Relaxed crystal structures

Rb2NaIrO6 (Fm-3m), relaxed in r2SCAN:
{"group": "Fm-3m", "cell": {"a": 8.432}, "sites": [["Rb", "8c", 0.25, 0.25, 0.25], ["Na", "4b", 0.5, 0.5, 0.5], ["Ir", "4a", 0, 0, 0], ["O", "24e", 0.2181, 0, 0]]}

K2LiIrO6 (Fm-3m), relaxed in r2SCAN:
{"group": "Fm-3m", "cell": {"a": 7.984}, "sites": [["K", "8c", 0.25, 0.25, 0.25], ["Li", "4b", 0.5, 0.5, 0.5], ["Ir", "4a", 0, 0, 0], ["O", "24e", 0.2305, 0, 0]]}

Rb2KIrO6 (C2/m), relaxed in r2SCAN:
{"group": "C2/m", "cell": {"a": 10.825, "b": 6.239, "c": 6.268, "beta": 125.32}, "sites": [["Rb", "4i", 0.2497, 0, 0.7495], ["K", "2a", 0, 0, 0], ["Ir", "2d", 0, 0.5, 0.5], ["O", "4i", 0.2928, 0, 0.2712], ["O", "8j", 0.011, 0.292, 0.3044]]}

Cs2RbIrO6 (Fm-3m), relaxed in r2SCAN:
{"group": "Fm-3m", "cell": {"a": 9.171}, "sites": [["Cs", "8c", 0.25, 0.25, 0.25], ["Rb", "4b", 0.5, 0.5, 0.5], ["Ir", "4a", 0, 0, 0], ["O", "24e", 0.2004, 0, 0]]}

Cs2RbIrO6 (Fm-3m), relaxed in PBEsol:
{"group": "Fm-3m", "cell": {"a": 9.1}, "sites": [["Cs", "8c", 0.25, 0.25, 0.25], ["Rb", "4b", 0.5, 0.5, 0.5], ["Ir", "4a", 0, 0, 0], ["O", "24e", 0.2023, 0, 0]]}
